Relaxed structures from a DFT study of these cases:
- tetrakis(dimethylamido)titanium adsorbed on a full inhibitor layer of aniline (bound by aniline + OH* → C6H6N* + H2O; 2.7 per nm²) on amorphous TiO2 with 4.1 OH per nm²
- the reaction O-H* + Ti(NMe2)4 → O-Ti(NMe2)3* + HNMe2 (Ti(NMe2)4 = tetrakis(dimethylamido)titanium) at a full inhibitor layer of aniline (bound by aniline + OH* → C6H6N* + H2O; 2.7 per nm²) on amorphous TiO2 with 4.1 OH per nm²
- the reaction [C6H5N]H* + Ti(NMe2)4 → [C6H5N]Ti(NMe2)3* + HNMe2 (Ti(NMe2)4 = tetrakis(dimethylamido)titanium) at a full inhibitor layer of aniline (bound by aniline + OH* → C6H6N* + H2O; 2.7 per nm²) on amorphous TiO2 with 4.1 OH per nm²
- tetrakis(dimethylamido)titanium adsorbed on a full inhibitor layer of aniline (bound by aniline + OH* → C6H6N* + H2O; 2.7 per nm²), less one molecule per cell, on amorphous TiO2 with 4.1 OH per nm²
- the reaction O-H* + Ti(NMe2)4 → O-Ti(NMe2)3* + HNMe2 (Ti(NMe2)4 = tetrakis(dimethylamido)titanium) at a full inhibitor layer of aniline (bound by aniline + OH* → C6H6N* + H2O; 2.7 per nm²), less one molecule per cell, on amorphous TiO2 with 4.1 OH per nm²
- the reaction [C6H6N]* + Ti(NMe2)4 → NMe2* + [C6H6N]Ti(NMe2)3 (Ti(NMe2)4 = tetrakis(dimethylamido)titanium) at a full inhibitor layer of aniline (bound by aniline + OH* → C6H6N* + H2O; 2.7 per nm²), less one molecule per cell, on amorphous TiO2 with 4.1 OH per nm²

They can include metastable forms and reference structures, such as a clean host or a free molecule. Learned potentials proposed many of the starting structures, and made any amorphous part.

A slab (C26H45N7O72Ti37), relaxed in r2SCAN+rVV10 with the first 47 atoms held:
187
Lattice="13 0 0 -6.5 11.2583 0 0 0 30" pbc="T T F"
O 7.145 3.862 6
O -3.152 5.491 6.403
O 4.19 3.112 6.476
O 3.922 0.177 6.751
Ti 8.773 4.061 6.781
O -2.293 8.465 6.923
O 9.6 2.466 7.042
Ti 5.65 3.967 7.07
Ti -2.344 6.75 7.475
Ti 3.905 1.723 7.724
O 5.365 5.664 7.66
Ti -2.189 10.043 7.885
O -0.652 6.258 7.987
Ti 9.406 1.253 8.396
O 8.118 4.448 8.43
O 4.618 8.38 8.356
O 4.009 11.092 8.418
O 5.609 2.754 8.466
O 7.615 0.843 8.588
O 2.293 1.978 8.579
O -0.467 9.516 8.633
O -3.709 9.711 8.83
Ti 5.281 6.845 9.042
O 4.681 0.531 9.054
O -3.212 6.684 9.059
O 7.301 7.459 9.077
O 1.489 4.777 9.332
O 6.505 10.214 9.357
Ti 4.756 9.804 9.48
Ti 6.247 1.338 9.596
Ti 8.244 5.801 9.605
Ti 0.101 5.889 9.558
Ti -5.105 9.102 9.731
O 9.809 2.031 9.945
O 3.756 6.204 9.909
Ti 1.299 1.832 10.098
Ti 0.307 9.35 10.187
O 2.165 9.78 10.227
O -0.526 1.768 10.281
O 6.402 5.481 10.282
O 0.693 7.411 10.531
Ti 2.87 4.807 10.566
O -1.097 5.112 10.661
O 4.293 3.589 10.766
O 5.373 8.192 10.752
O -0.17 11.157 10.923
O 1.778 0.325 10.963
O 6.779 2.566 11.136
Ti 10.984 1.427 11.194
O 8.888 5.035 11.158
O 1.812 3.088 11.327
O -1.385 8.975 11.268
O 4.392 10.735 11.254
Ti 5.81 4.238 11.438
O -4.376 8.788 11.433
Ti -2.46 4.959 11.827
Ti 2.667 10.167 11.957
O 10.694 3.053 12.141
O 1.947 5.512 12.099
O 8.803 0.763 12.162
O 4.646 5.602 12.305
Ti 1.518 7.306 12.284
O 3.12 8.132 12.294
Ti -2.809 8.593 12.334
Ti 5.052 7.527 12.36
O 0.929 9.354 12.438
O -2.458 6.767 12.518
Ti -0.716 10.458 12.647
Ti 2.151 0.074 12.73
O -2.676 10.644 12.735
Ti 7.509 1.867 12.774
O 6.766 6.945 13.019
O 11.956 1.196 13.116
Ti 1.844 3.412 13.193
O 6.193 3.894 13.393
O 6.343 0.709 13.516
O 5.491 8.975 13.464
O 2.136 1.657 13.56
O -5.558 10.341 13.671
O -2.211 4.756 13.764
Ti -1.471 3.016 13.865
O 0.244 3.709 13.932
O 0.54 6.882 13.883
O -1.23 9.124 13.945
O 3.495 10.421 13.868
Ti 5.451 10.816 13.925
H 0.251 5.957 13.957
Ti 7.286 8.315 14.046
Ti 4.645 5.04 14.106
O -3.826 8.135 14.059
O 8.36 2.687 14.2
O 3.175 4.038 14.271
Ti -2.961 6.418 14.418
O 4.117 6.77 14.515
O 8.563 5.482 15.041
Ti 7.29 4.237 15.056
Ti -0.366 8.246 15.241
O 1.375 8.933 15.314
O 10.772 2.473 15.382
H 0.941 1.672 15.47
O -1.639 6.836 15.489
Ti 2.819 9.917 15.5
O 5.787 5.198 15.595
O 6.686 7.92 15.719
H -2.908 9.847 15.725
N 5.639 11.018 15.799
Ti 9.086 2.091 16.004
Ti 5.013 7.257 16.06
O 8.881 0.324 16.236
H 5.322 10.145 16.237
H 2.342 5.986 16.299
O 4.05 8.855 16.292
C 0.486 1.668 16.453
O 7.529 3.103 16.496
H -5.104 10.297 16.719
C 12.549 0.676 16.758
C -3.067 9.69 16.785
N -0.772 9.005 16.987
H 5.306 2.635 17.102
H 1.577 3.37 17.146
H 0.007 5.834 17.081
C 2.103 6.212 17.334
H -3.599 6.597 17.299
C 0.855 2.604 17.403
H 10.114 4.966 17.354
C -4.299 9.956 17.354
H 4.261 3.964 17.622
C -2 9.233 17.573
H -0.043 8.838 17.675
H 7.677 0.731 17.813
O 9.536 2.673 17.79
C 0.79 6.127 17.774
N 4.448 6.582 17.787
C 9.586 5.721 17.935
C 4.842 3.1 17.972
C 12.043 0.602 18.063
H 10.422 2.508 18.137
C 3.142 6.54 18.228
H 4.845 11.067 18.312
H 5.495 0.589 18.353
H 4.133 2.381 18.41
N 8.35 5.21 18.475
H 5.13 6.555 18.537
H 7.401 7.097 18.451
C 0.314 2.561 18.686
Ti 7.755 3.385 18.724
H -2.742 6.078 18.734
C -4.502 9.801 18.722
N 7.522 0.981 18.788
N 5.838 3.515 18.945
C -2.222 9.048 18.949
C -0.578 1.542 19.015
C 6.216 0.409 19.146
C 7.647 6.279 19.148
C 0.468 6.376 19.107
H -5.464 10.035 19.162
H 9.545 0.76 19.331
H 2.14 10.486 19.25
H -0.204 10.588 19.294
H 0.603 3.3 19.423
H -0.558 6.292 19.443
C 8.587 0.288 19.53
C -3.453 9.344 19.513
H 6.735 5.912 19.619
C 2.801 6.801 19.566
H -1.411 8.676 19.567
H 4.426 4.723 19.942
H 8.273 6.732 19.933
H 12.023 1.474 20.022
C 1.484 6.716 19.995
H 5.837 0.854 20.066
C 5.171 3.944 20.156
H 9.964 4.627 20.297
H 3.587 7.066 20.266
H 8.382 0.347 20.597
H 4.617 3.113 20.624
N 8.322 3.344 20.583
H -3.594 9.207 20.579
H 5.879 4.334 20.886
H 1.251 6.911 21.036
C 9.449 4.094 21.095
H 6.858 2.021 21.31
H 10.179 3.426 21.58
C 7.716 2.594 21.657
H 9.139 4.826 21.857
H 8.426 1.9 22.133
H 7.362 3.269 22.454

A slab (C24H38N6O72Ti37), relaxed in r2SCAN+rVV10 with the first 47 atoms held:
177
Lattice="13 0 0 -6.5 11.2583 0 0 0 30" pbc="T T F"
O 7.145 3.862 6
O -3.152 5.491 6.403
O 4.19 3.112 6.476
O 3.922 0.177 6.751
Ti 8.773 4.061 6.781
O -2.293 8.465 6.923
O 9.6 2.466 7.042
Ti 5.65 3.967 7.07
Ti -2.344 6.75 7.475
Ti 3.905 1.723 7.724
O 5.365 5.664 7.66
Ti -2.189 10.043 7.885
O -0.652 6.258 7.987
Ti 9.406 1.253 8.396
O 8.118 4.448 8.43
O 4.618 8.38 8.356
O 4.009 11.092 8.418
O 5.609 2.754 8.466
O 7.615 0.843 8.588
O 2.293 1.978 8.579
O -0.467 9.516 8.633
O -3.709 9.711 8.83
Ti 5.281 6.845 9.042
O 4.681 0.531 9.054
O -3.212 6.684 9.059
O 7.301 7.459 9.077
O 1.489 4.777 9.332
O 6.505 10.214 9.357
Ti 4.756 9.804 9.48
Ti 6.247 1.338 9.596
Ti 8.244 5.801 9.605
Ti 0.101 5.889 9.558
Ti -5.105 9.102 9.731
O 9.809 2.031 9.945
O 3.756 6.204 9.909
Ti 1.299 1.832 10.098
Ti 0.307 9.35 10.187
O 2.165 9.78 10.227
O -0.526 1.768 10.281
O 6.402 5.481 10.282
O 0.693 7.411 10.531
Ti 2.87 4.807 10.566
O -1.097 5.112 10.661
O 4.293 3.589 10.766
O 5.373 8.192 10.752
O -0.17 11.157 10.923
O 1.778 0.325 10.963
O 6.783 2.556 11.126
Ti 10.985 1.431 11.199
O 8.901 5.043 11.161
O -1.393 8.976 11.239
O 1.813 3.086 11.331
O 4.386 10.743 11.257
Ti 5.816 4.231 11.428
O -4.38 8.794 11.433
Ti -2.449 4.964 11.838
Ti 2.659 10.165 11.961
O 1.947 5.515 12.1
O 8.787 0.762 12.183
O 10.693 3.058 12.16
O 4.652 5.589 12.302
Ti 1.515 7.303 12.285
O 3.118 8.137 12.296
Ti -2.8 8.602 12.32
Ti 5.049 7.517 12.358
O 0.921 9.36 12.433
O -2.436 6.774 12.52
Ti -0.726 10.47 12.63
Ti 2.14 0.058 12.728
O -2.68 10.656 12.702
Ti 7.488 1.87 12.783
O 6.762 6.936 13.015
O 11.948 1.19 13.127
Ti 1.853 3.389 13.199
O 6.24 3.887 13.359
O 6.316 0.719 13.512
O 5.48 8.961 13.474
O 2.128 1.636 13.565
O -5.57 10.326 13.673
O -2.175 4.772 13.788
Ti -1.466 3.012 13.879
O 0.253 3.682 13.945
O 0.533 6.909 13.881
O -1.265 9.11 13.886
O 3.491 10.404 13.887
Ti 5.45 10.802 13.93
H 0.277 5.978 13.992
Ti 4.669 5.02 14.1
O -3.821 8.142 14.054
Ti 7.279 8.297 14.056
O 8.338 2.657 14.244
O 3.209 4.003 14.249
Ti -2.91 6.458 14.42
O 4.124 6.746 14.496
Ti 7.366 4.28 15.014
O 8.605 5.56 15.026
Ti -0.39 8.314 15.233
O 1.371 8.962 15.311
O 10.764 2.439 15.389
H 0.909 1.628 15.491
Ti 2.827 9.919 15.524
O 5.845 5.168 15.558
O -1.632 6.917 15.558
O 6.673 7.899 15.716
N 5.619 10.962 15.813
H -3.227 9.412 15.919
Ti 9.094 2.063 16.026
Ti 4.965 7.252 16.061
H 5.341 10.073 16.242
O 8.858 0.305 16.251
O 4.004 8.793 16.378
C 0.476 1.6 16.483
O 7.694 3.299 16.546
H 2.049 6.606 16.452
C 12.546 0.602 16.786
N -0.761 9.294 16.864
C -3.156 9.59 16.986
H 5.514 2.799 17.083
H 1.582 3.291 17.192
H -5.256 9.848 17.235
C 0.871 2.512 17.448
H -3.717 6.841 17.376
H 0.08 9.5 17.393
C 1.983 6.416 17.52
N 4.399 6.252 17.612
H -0.163 6.487 17.573
C -1.895 9.563 17.602
H -2.946 5.278 17.701
C -4.294 9.847 17.732
O 9.558 2.569 17.835
C 12.06 0.501 18.099
C 5.186 2.714 18.115
H 5.104 5.677 18.067
C 9.458 6.082 18.146
C 0.746 6.34 18.147
H 4.242 3.267 18.222
C 3.167 6.19 18.242
H 4.963 1.657 18.325
H 10.371 2.263 18.259
H 4.857 10.97 18.347
H 7.089 7.363 18.535
Ti 8.019 3.704 18.63
C 0.369 2.43 18.744
N 8.201 5.576 18.668
H -2.941 6.556 18.937
N 6.19 3.233 19.038
C -1.817 9.828 18.981
C -0.523 1.41 19.066
C -4.211 10.108 19.097
C 7.403 6.612 19.275
H 0.686 3.143 19.494
C 0.656 6.052 19.506
H -0.846 9.813 19.466
C 3.061 5.879 19.608
H 6.518 6.185 19.748
C -2.963 10.101 19.713
H -5.106 10.324 19.668
H 8.296 1.324 20.042
H -0.313 5.995 19.988
H 7.981 7.153 20.039
H 12.109 1.312 20.082
H 3.968 5.708 20.178
C 1.822 5.818 20.228
C 5.692 3.087 20.398
N 8.769 3.348 20.36
H 4.702 3.553 20.497
H 5.564 2.026 20.664
H 9.853 1.593 20.848
C 8.818 1.961 20.763
H -2.879 10.304 20.775
H 9.391 5.243 20.979
H 6.371 3.548 21.114
C 9.438 4.205 21.305
H 1.767 5.58 21.285
H 10.498 3.927 21.425
H 8.341 1.811 21.743
H 8.979 4.135 22.304

A slab (C18H21N3O72Ti36), relaxed in r2SCAN+rVV10 with the first 47 atoms held:
150
Lattice="13 0 0 -6.5 11.2583 0 0 0 30" pbc="T T F"
O 7.145 3.862 6
O -3.152 5.491 6.403
O 4.19 3.112 6.476
O 3.922 0.177 6.751
Ti 8.773 4.061 6.781
O -2.293 8.465 6.923
O 9.6 2.466 7.042
Ti 5.65 3.967 7.07
Ti -2.344 6.75 7.475
Ti 3.905 1.723 7.724
O 5.365 5.664 7.66
Ti -2.189 10.043 7.885
O -0.652 6.258 7.987
Ti 9.406 1.253 8.396
O 8.118 4.448 8.43
O 4.618 8.38 8.356
O 4.009 11.092 8.418
O 5.609 2.754 8.466
O 7.615 0.843 8.588
O 2.293 1.978 8.579
O -0.467 9.516 8.633
O -3.709 9.711 8.83
Ti 5.281 6.845 9.042
O 4.681 0.531 9.054
O -3.212 6.684 9.059
O 7.301 7.459 9.077
O 1.489 4.777 9.332
O 6.505 10.214 9.357
Ti 4.756 9.804 9.48
Ti 6.247 1.338 9.596
Ti 8.244 5.801 9.605
Ti 0.101 5.889 9.558
Ti -5.105 9.102 9.731
O 9.809 2.031 9.945
O 3.756 6.204 9.909
Ti 1.299 1.832 10.098
Ti 0.307 9.35 10.187
O 2.165 9.78 10.227
O -0.526 1.768 10.281
O 6.402 5.481 10.282
O 0.693 7.411 10.531
Ti 2.87 4.807 10.566
O -1.097 5.112 10.661
O 4.293 3.589 10.766
O 5.373 8.192 10.752
O -0.17 11.157 10.923
O 1.778 0.325 10.963
O 6.785 2.576 11.064
Ti 10.989 1.423 11.197
O 8.904 5.043 11.159
O 1.807 3.093 11.323
O -1.374 8.974 11.299
O 4.391 10.726 11.275
Ti 5.807 4.257 11.442
O -4.384 8.727 11.416
Ti -2.453 4.951 11.838
Ti 2.664 10.147 11.958
O 10.703 3.048 12.148
O 1.963 5.517 12.104
O 8.774 0.731 12.161
Ti 1.525 7.308 12.288
O 3.136 8.14 12.345
Ti -2.849 8.576 12.33
O 4.693 5.605 12.356
Ti 5.071 7.518 12.373
O 0.944 9.348 12.446
O -2.428 6.762 12.541
Ti -0.754 10.405 12.645
Ti 2.144 0.085 12.731
Ti 7.442 1.849 12.676
O -2.712 10.592 12.723
O 6.809 6.991 12.997
O 11.946 1.188 13.122
Ti 1.855 3.419 13.19
O 6.319 3.88 13.313
O 6.249 0.752 13.46
O 2.141 1.666 13.547
O 5.449 8.951 13.544
O -5.585 10.323 13.598
O -2.247 4.737 13.79
Ti -1.475 2.997 13.885
O 0.236 3.703 13.923
O 0.538 6.917 13.87
H 0.293 5.983 13.98
O -1.154 9.212 14.023
O 3.473 10.481 14.023
Ti 5.447 10.809 13.963
O 8.371 2.613 14.12
O -3.786 8.172 14.064
Ti 7.3 8.332 14.056
O 3.225 4.018 14.226
Ti 4.74 4.97 14.179
Ti -2.924 6.429 14.428
O 4.267 6.681 14.633
H 7.077 0.364 14.967
Ti 7.463 4.181 15.038
O 8.533 5.608 15.015
Ti -0.363 8.241 15.327
O 10.758 2.416 15.393
H 0.601 2.103 15.491
O -1.599 6.827 15.524
O 1.392 8.866 15.516
O 7.847 0.336 15.568
O 5.874 4.789 15.643
Ti 2.709 10.055 15.63
O 6.729 7.933 15.739
Ti 9.024 1.884 15.789
N 5.891 11.003 15.8
Ti 5 7.474 16.137
H 5.547 10.134 16.218
C 0.921 1.557 16.363
O 4.032 8.979 16.374
O 8.122 3.208 16.521
H -3.417 8.458 16.522
C 0.349 0.313 16.641
O 9.761 0.347 16.859
H 2.349 3.037 16.938
H 10.72 0.385 16.991
N -0.857 9.003 17.042
C 1.903 2.081 17.186
H -0.072 9.469 17.484
C -3.153 8.401 17.571
H 7.192 5.7 17.68
N 4.693 6.614 17.821
C -5.738 10.881 17.79
C -1.853 8.737 17.971
H 6.829 9.912 18.014
H 3.788 6.916 18.176
H 7.901 7.774 18.172
C 2.325 1.38 18.312
C 6.641 5.358 18.548
C -4.106 8.04 18.509
C 1.745 0.152 18.61
C 5.314 5.765 18.728
H 3.105 1.786 18.944
H 8.282 4.231 19.311
C -1.573 8.778 19.348
C 7.253 4.53 19.474
H -4.424 10.843 19.472
H -0.577 9.061 19.675
C 4.625 5.319 19.865
C -3.809 8.039 19.867
H 3.598 5.634 20.02
C -2.539 8.433 20.28
C 6.564 4.089 20.598
H 8.44 7.746 20.59
C 5.247 4.493 20.788
H 7.045 3.44 21.318
H -2.294 8.457 21.335
H 4.698 4.165 21.663

A slab (C18H21N3O72Ti36), relaxed in r2SCAN+rVV10 with the first 47 atoms held:
150
Lattice="13 0 0 -6.5 11.2583 0 0 0 30" pbc="T T F"
O 7.145 3.862 6
O -3.152 5.491 6.403
O 4.19 3.112 6.476
O 3.922 0.177 6.751
Ti 8.773 4.061 6.781
O -2.293 8.465 6.923
O 9.6 2.466 7.042
Ti 5.65 3.967 7.07
Ti -2.344 6.75 7.475
Ti 3.905 1.723 7.724
O 5.365 5.664 7.66
Ti -2.189 10.043 7.885
O -0.652 6.258 7.987
Ti 9.406 1.253 8.396
O 8.118 4.448 8.43
O 4.618 8.38 8.356
O 4.009 11.092 8.418
O 5.609 2.754 8.466
O 7.615 0.843 8.588
O 2.293 1.978 8.579
O -0.467 9.516 8.633
O -3.709 9.711 8.83
Ti 5.281 6.845 9.042
O 4.681 0.531 9.054
O -3.212 6.684 9.059
O 7.301 7.459 9.077
O 1.489 4.777 9.332
O 6.505 10.214 9.357
Ti 4.756 9.804 9.48
Ti 6.247 1.338 9.596
Ti 8.244 5.801 9.605
Ti 0.101 5.889 9.558
Ti -5.105 9.102 9.731
O 9.809 2.031 9.945
O 3.756 6.204 9.909
Ti 1.299 1.832 10.098
Ti 0.307 9.35 10.187
O 2.165 9.78 10.227
O -0.526 1.768 10.281
O 6.402 5.481 10.282
O 0.693 7.411 10.531
Ti 2.87 4.807 10.566
O -1.097 5.112 10.661
O 4.293 3.589 10.766
O 5.373 8.192 10.752
O -0.17 11.157 10.923
O 1.778 0.325 10.963
O 6.778 2.576 11.094
Ti 10.989 1.442 11.211
O 8.913 5.049 11.16
O 1.8 3.097 11.318
O -1.369 8.97 11.319
O 4.395 10.736 11.283
Ti 5.804 4.252 11.445
O -4.42 8.763 11.422
Ti -2.444 4.964 11.851
Ti 2.667 10.15 11.943
O 1.964 5.503 12.11
O 8.792 0.723 12.177
O 10.701 3.071 12.177
Ti 1.546 7.311 12.24
O 4.654 5.603 12.327
O 3.143 8.13 12.291
Ti -2.877 8.583 12.316
Ti 5.066 7.515 12.356
O 0.976 9.293 12.446
O -2.459 6.778 12.529
Ti 2.148 0.05 12.725
Ti 7.424 1.797 12.686
Ti -0.739 10.292 12.751
O -2.718 10.537 12.796
O 6.766 6.978 13.019
O 11.921 1.207 13.142
Ti 1.87 3.402 13.19
O 6.233 3.895 13.353
O 6.262 0.697 13.498
O 2.214 1.652 13.495
O 5.419 8.966 13.493
O -5.631 10.36 13.619
O -2.171 4.797 13.817
O 0.515 6.796 13.823
Ti -1.472 3.03 13.919
Ti 5.42 10.811 13.95
O 0.279 3.661 13.972
H 0.464 5.836 13.982
O -3.857 8.193 14.019
O 8.31 2.639 14.12
Ti 4.688 5.006 14.14
Ti 7.234 8.346 14.075
O -1.031 9.112 14.058
O 3.455 10.467 14.079
O 3.211 4.005 14.27
Ti -2.993 6.482 14.406
O 4.13 6.713 14.578
H 7.069 0.388 14.99
Ti 7.38 4.233 15.039
O 8.498 5.601 14.963
Ti -0.155 7.856 15.33
H 1.184 1.515 15.41
O 10.712 2.458 15.398
O 7.832 0.392 15.604
O 5.837 5.029 15.613
O -1.866 7.103 15.587
O 1.273 8.998 15.613
O 6.625 7.931 15.72
Ti 2.687 10.094 15.695
Ti 8.969 1.947 15.799
N 5.837 10.907 15.811
Ti 4.903 7.38 16.109
H 5.321 10.113 16.208
C 1.341 0.93 16.303
O 3.958 8.916 16.406
O 8.014 3.257 16.517
C -6.086 11.2 16.639
N 0.415 6.627 16.731
H 3.166 1.914 16.807
H 1.431 6.621 16.832
O 9.769 0.401 16.858
H 10.733 0.48 16.943
C 2.449 1.156 17.103
H 4.179 4.02 17.222
H 1.618 4.33 17.328
C -0.146 5.564 17.442
C 0.595 4.396 17.689
H -2.027 6.541 17.807
N 4.597 6.569 17.832
C -5.909 10.483 17.834
C -1.46 5.631 17.935
C 4.799 4.156 18.099
H 6.374 9.716 18.106
C 2.628 0.435 18.279
H 5.14 2.065 18.385
C 0.029 3.327 18.369
H 0.621 2.439 18.549
C 5.069 5.455 18.539
H 4.391 7.334 18.471
C -2.021 4.553 18.6
C -4.815 10.737 18.644
C 5.329 3.062 18.766
C -1.286 3.391 18.815
H 3.481 0.626 18.918
H 9.96 4.628 18.965
H 11.278 2.556 19.351
H -4.69 10.176 19.563
C 5.828 5.62 19.704
C 6.099 3.234 19.91
H 6.039 6.624 20.058
H 6.511 2.377 20.427
C 6.332 4.521 20.383
H 6.92 4.672 21.281

A slab (C26H45N7O72Ti37), relaxed in r2SCAN+rVV10 with the first 47 atoms held:
187
Lattice="13 0 0 -6.5 11.2583 0 0 0 30" pbc="T T F"
O 7.145 3.862 6
O -3.152 5.491 6.403
O 4.19 3.112 6.476
O 3.922 0.177 6.751
Ti 8.773 4.061 6.781
O -2.293 8.465 6.923
O 9.6 2.466 7.042
Ti 5.65 3.967 7.07
Ti -2.344 6.75 7.475
Ti 3.905 1.723 7.724
O 5.365 5.664 7.66
Ti -2.189 10.043 7.885
O -0.652 6.258 7.987
Ti 9.406 1.253 8.396
O 8.118 4.448 8.43
O 4.618 8.38 8.356
O 4.009 11.092 8.418
O 5.609 2.754 8.466
O 7.615 0.843 8.588
O 2.293 1.978 8.579
O -0.467 9.516 8.633
O -3.709 9.711 8.83
Ti 5.281 6.845 9.042
O 4.681 0.531 9.054
O -3.212 6.684 9.059
O 7.301 7.459 9.077
O 1.489 4.777 9.332
O 6.505 10.214 9.357
Ti 4.756 9.804 9.48
Ti 6.247 1.338 9.596
Ti 8.244 5.801 9.605
Ti 0.101 5.889 9.558
Ti -5.105 9.102 9.731
O 9.809 2.031 9.945
O 3.756 6.204 9.909
Ti 1.299 1.832 10.098
Ti 0.307 9.35 10.187
O 2.165 9.78 10.227
O -0.526 1.768 10.281
O 6.402 5.481 10.282
O 0.693 7.411 10.531
Ti 2.87 4.807 10.566
O -1.097 5.112 10.661
O 4.293 3.589 10.766
O 5.373 8.192 10.752
O -0.17 11.157 10.923
O 1.778 0.325 10.963
O 6.789 2.589 11.08
Ti 10.99 1.416 11.196
O 8.9 5.028 11.153
O 1.799 3.099 11.314
O -1.355 8.972 11.333
O 4.401 10.72 11.273
O -4.435 8.736 11.424
Ti 5.798 4.263 11.45
Ti -2.448 4.936 11.825
Ti 2.678 10.111 11.953
O 1.947 5.499 12.122
O 8.811 0.706 12.178
O 10.716 3.042 12.153
O 4.648 5.609 12.34
Ti 1.5 7.304 12.325
O 3.131 8.125 12.34
Ti -2.88 8.571 12.29
Ti 5.059 7.519 12.36
O 0.964 9.333 12.447
O -2.451 6.765 12.483
Ti 2.175 0.083 12.722
Ti 7.473 1.819 12.651
Ti -0.733 10.349 12.715
O -2.706 10.534 12.768
O 6.783 6.961 13.009
O 11.963 1.184 13.12
Ti 1.888 3.448 13.185
O 6.246 3.92 13.352
O 6.265 0.754 13.457
O 2.277 1.688 13.48
O 5.489 8.973 13.469
O -5.566 10.366 13.632
O -2.15 4.769 13.769
Ti -1.435 3.005 13.877
O 0.567 6.972 13.934
O 0.299 3.623 13.982
O -3.794 8.186 14.011
Ti 7.292 8.335 14.029
Ti 5.463 10.807 13.953
O 8.369 2.692 14.059
H 0.327 6.043 14.082
O -1.01 9.26 14.139
O 3.523 10.43 14.062
Ti 4.705 5.026 14.167
O 3.211 4.049 14.288
Ti -2.937 6.441 14.363
O 4.217 6.737 14.619
H 7.167 0.4 14.827
Ti 7.41 4.238 15.004
O 8.541 5.6 14.961
H 1.299 1.442 15.302
O 7.951 0.394 15.418
O 10.758 2.44 15.361
O -1.74 6.964 15.503
O 5.868 4.997 15.639
Ti -0.392 8.287 15.624
Ti 9.016 1.954 15.731
O 6.725 7.945 15.707
O 1.348 8.988 15.679
Ti 2.748 10.071 15.692
N 5.877 10.931 15.814
H -1.515 11.175 15.806
Ti 5.03 7.406 16.147
H -3.234 9.571 16.125
H 5.39 10.129 16.231
C 1.269 1.109 16.326
O 4.055 8.923 16.402
O 8.008 3.215 16.473
C 0.308 0.17 16.712
O 9.794 0.428 16.827
C -1.121 10.873 16.787
H 10.756 0.515 16.914
H 2.911 2.339 16.918
H -0.074 11.141 16.851
H 0.994 4.455 17.012
N -1.31 9.433 16.997
H 1.197 6.808 17.131
C -2.772 9.222 17.057
C 2.174 1.613 17.247
H -3.03 8.175 17.185
N 0.222 7.041 17.316
H 4.815 0.184 17.535
C 0.016 4.586 17.468
H -0.287 2.49 17.73
H 5.966 4.321 17.717
C -0.496 5.873 17.661
C -0.711 3.473 17.871
N 4.754 6.702 17.933
H -3.201 9.802 17.877
C -6.223 11.008 18.055
C -1.77 5.993 18.23
C -1.972 3.608 18.44
H -2.186 6.979 18.389
H 4.169 7.413 18.369
H 6.041 10.271 18.366
C 2.123 1.216 18.58
C -2.505 4.881 18.608
H 8.052 0.875 18.711
C 6.042 4.766 18.696
H 10.47 2.732 18.754
H 1.911 5.879 18.768
Ti 0.02 8.575 18.849
C 5.436 6.007 18.932
H 3.326 10.554 18.92
C 1.167 0.283 18.975
H 6.387 0.4 19.047
H 9.506 5.012 19.033
N 1.278 10.057 18.981
H 2.979 8.831 19.162
C 7.424 0.176 19.283
H 2.814 1.634 19.303
C 2.653 9.84 19.409
H 7.209 3.168 19.49
H -1.867 10.801 19.517
C 6.735 4.118 19.709
C 1.76 6.135 19.813
N 1.03 7.372 19.981
N -1.466 8.797 20.043
H -5.388 11.225 20.01
C 5.526 6.552 20.225
H -3.238 9.926 20.188
H 1.24 5.289 20.288
H 2.752 6.205 20.279
C -2.149 10.054 20.258
H 7.582 0.397 20.35
H 5.058 7.513 20.424
H 2.759 9.98 20.494
H -3.047 7.592 20.743
H -1.443 6.849 20.83
C -1.983 7.787 20.944
C 6.827 4.669 20.983
C 6.207 5.889 21.234
H -1.929 10.466 21.254
C 1.134 7.783 21.375
H 0.638 8.738 21.548
H 2.187 7.881 21.672
H 7.367 4.156 21.768
H 0.682 7.036 22.044
H -1.904 8.116 21.99
H 6.257 6.333 22.222
